Relaxed structures from a DFT study of gaseous ZnEt(SiMe3); name: ethyl(trimethylsilyl)zinc

They can include metastable forms and fragments. An ion may have rearranged or come apart. Learned potentials proposed many of the starting structures.

The neutral form of ZnEt(SiMe3) (5 C, 14 H, 1 Si and 1 Zn atoms, singlet), relaxed in ωB97X-D3(BJ):
21
pbc="F F F"
Zn 0.166 -0.368 1.051
C 0.626 -2.963 2.406
C 0.487 -1.453 2.662
H -0.28 -3.386 1.94
H 0.803 -3.534 3.335
H 1.467 -3.189 1.728
H 1.395 -1.074 3.166
H -0.337 -1.27 3.377
C -0.036 -0.122 -2.465
Si -0.214 0.925 -0.905
C 1.012 2.353 -1.036
C -1.95 1.664 -0.912
H -0.758 -0.955 -2.477
H 0.974 -0.553 -2.549
H -0.216 0.492 -3.364
H 0.933 3.034 -0.174
H 0.822 2.942 -1.949
H 2.052 1.99 -1.081
H -2.111 2.26 -1.826
H -2.11 2.327 -0.046
H -2.723 0.88 -0.881

The cation of ZnEt(SiMe3) (5 C, 14 H, 1 Si and 1 Zn atoms, charge +1, doublet), relaxed in ωB97X-D3(BJ):
21
pbc="F F F"
Zn 0.169 -0.332 0.985
C 0.602 -2.927 2.336
C 0.501 -1.452 2.66
H -0.324 -3.33 1.9
H 0.781 -3.48 3.276
H 1.442 -3.157 1.664
H 1.425 -0.996 3.047
H -0.362 -1.171 3.285
C -0.02 -0.19 -2.459
Si -0.25 1.048 -1.099
C 1.056 2.357 -0.989
C -1.988 1.639 -0.851
H -0.745 -1.015 -2.401
H 0.999 -0.604 -2.481
H -0.187 0.333 -3.418
H 0.945 2.986 -0.093
H 0.945 3.014 -1.871
H 2.073 1.939 -1.014
H -2.259 2.258 -1.726
H -2.093 2.268 0.045
H -2.71 0.81 -0.797

The anion of ZnEt(SiMe3) (5 C, 14 H, 1 Si and 1 Zn atoms, charge -1, doublet), relaxed in ωB97X-D3(BJ):
21
pbc="F F F"
Zn 0.445 0.502 1.774
C -0.513 3.01 0.452
C 0.017 2.491 1.798
H 0.219 2.847 -0.36
H -1.432 2.478 0.146
H -0.757 4.094 0.448
H -0.721 2.689 2.599
H 0.925 3.052 2.092
C 0.966 -0.499 -1.713
Si 0.237 -1.088 -0.047
C -1.578 -1.504 -0.468
C 1.048 -2.786 0.228
H 2.045 -0.284 -1.618
H 0.474 0.429 -2.05
H 0.84 -1.262 -2.503
H -2.102 -1.922 0.408
H -2.126 -0.598 -0.78
H -1.643 -2.242 -1.288
H 2.133 -2.678 0.396
H 0.895 -3.455 -0.639
H 0.63 -3.275 1.124
